Relaxed crystal structures

Sc2Rh5GaB2 (P4/mbm), relaxed in r2SCAN:
{"group": "P4/mbm", "cell": {"a": 9.251, "c": 3.063}, "sites": [["Sc", "4g", 0.1744, 0.6744, 0], ["Rh", "2c", 0, 0.5, 0.5], ["Rh", "8j", 0.0711, 0.2163, 0.5], ["Ga", "2a", 0, 0, 0], ["B", "4g", 0.3752, 0.8752, 0]]}

ScNb4GaB2 (I4/mcm), relaxed in r2SCAN:
{"group": "I4/mcm", "cell": {"a": 6.321, "c": 11.794}, "sites": [["Sc", "4c", 0, 0, 0], ["Nb", "16l", 0.1688, 0.6688, 0.1369], ["Ga", "4a", 0, 0, 0.25], ["B", "8h", 0.391, 0.891, 0]]}

ScNbMo2Ga (P4/nmm), relaxed in r2SCAN:
{"group": "P4/nmm", "origin": 2, "cell": {"a": 3.243, "c": 16.565}, "sites": [["Mo", "2c", 0.25, 0.25, 0.0471], ["Mo", "2c", 0.25, 0.25, 0.8601], ["Nb", "2c", 0.25, 0.25, 0.2316], ["Ga", "2c", 0.25, 0.25, 0.6745], ["Sc", "2c", 0.25, 0.25, 0.4322]]}

ScNb5Ga2Si2 (Amm2), relaxed in r2SCAN:
{"group": "Amm2", "cell": {"a": 3.514, "b": 9.649, "c": 9.825}, "sites": [["Nb", "4d", 0, 0.2532, 0.25], ["Nb", "4e", 0.5, 0.3328, 0.0008], ["Nb", "2b", 0.5, 0, 0.814], ["Sc", "2b", 0.5, 0, 0.1769], ["Si", "2a", 0, 0, 0.3764], ["Si", "2a", 0, 0, 0.6235], ["Ga", "4d", 0, 0.1274, -0.0026]]}

ScNb4GaSi2 (C2/m), relaxed in r2SCAN:
{"group": "C2/m", "cell": {"a": 9.505, "b": 9.513, "c": 7.579, "beta": 128.12}, "sites": [["Sc", "4i", 0.3121, 0, 0.3124], ["Nb", "4i", 0.9686, 0, 0.2832], ["Nb", "8j", 0.1498, 0.3315, 0.2924], ["Nb", "4e", 0.25, 0.25, 0], ["Ga", "4h", 0, 0.2433, 0.5], ["Si", "4i", 0.3774, 0, 0.0111], ["Si", "4g", 0, 0.1292, 0]]}

ScNb4GaSi3 (P-1), relaxed in r2SCAN:
{"group": "P-1", "cell": {"a": 6.872, "b": 6.853, "c": 6.678, "alpha": 90.05, "beta": 109.25, "gamma": 89.53}, "sites": [["Nb", "1a", 0, 0, 0], ["Nb", "1g", 0, 0.5, 0.5], ["Sc", "2i", 0.31, 0.1748, 0.4382], ["Nb", "2i", 0.3046, 0.3363, 0.9339], ["Nb", "2i", 0.2432, 0.8144, 0.7557], ["Nb", "2i", 0.2452, 0.6731, 0.2529], ["Ga", "2i", 0.4263, 0.9693, 0.1469], ["Si", "2i", 0.4263, 0.5314, 0.6499], ["Si", "2i", 0.0153, 0.3734, 0.1278], ["Si", "2i", 0.014, 0.1254, 0.6314]]}

Sc2Mo3GaSi3 (P-1), relaxed in r2SCAN:
{"group": "P-1", "cell": {"a": 6.779, "b": 6.738, "c": 6.602, "alpha": 90.17, "beta": 109.28, "gamma": 89.49}, "sites": [["Mo", "1a", 0, 0, 0], ["Mo", "1g", 0, 0.5, 0.5], ["Sc", "2i", 0.3053, 0.1725, 0.4398], ["Sc", "2i", 0.3075, 0.3334, 0.9393], ["Mo", "2i", 0.2409, 0.8236, 0.7471], ["Mo", "2i", 0.246, 0.6647, 0.2543], ["Ga", "2i", 0.4197, 0.9635, 0.1446], ["Si", "2i", 0.4186, 0.5381, 0.6394], ["Si", "2i", 0.005, 0.3686, 0.1279], ["Si", "2i", 0.0064, 0.1282, 0.6334]]}

ScNb4GaSi3 (P21), relaxed in r2SCAN:
{"group": "P2_1", "cell": {"a": 6.862, "b": 6.843, "c": 6.695, "beta": 109.04}, "sites": [["Nb", "2a", -0.0026, 0, 0.7494], ["Sc", "2a", 0.3131, 0.1664, 0.1959], ["Nb", "2a", 0.7003, 0.8241, 0.328], ["Nb", "2a", 0.247, 0.8205, 0.5019], ["Nb", "2a", 0.7609, 0.1811, 0.9937], ["Ga", "2a", 0.4278, 0.9692, 0.9016], ["Si", "2a", 0.5751, 0.0317, 0.6073], ["Si", "2a", 0.0194, 0.3728, 0.8777], ["Si", "2a", 0.9907, 0.6238, 0.6214]]}

ScNb4GaSi3 (Pc), relaxed in r2SCAN:
{"group": "Pc", "cell": {"a": 6.899, "b": 6.839, "c": 6.673, "beta": 109.04}, "sites": [["Nb", "2a", 0, 0.7458, 0], ["Sc", "2a", 0.3237, 0.9187, 0.4439], ["Nb", "2a", 0.7102, 0.5747, 0.5707], ["Nb", "2a", 0.2473, 0.5719, 0.7557], ["Nb", "2a", 0.7612, 0.9326, 0.2481], ["Ga", "2a", 0.4361, 0.7152, 0.1531], ["Si", "2a", 0.5826, 0.7757, 0.8559], ["Si", "2a", 0.022, 0.121, 0.1321], ["Si", "2a", 0.9929, 0.372, 0.8738]]}
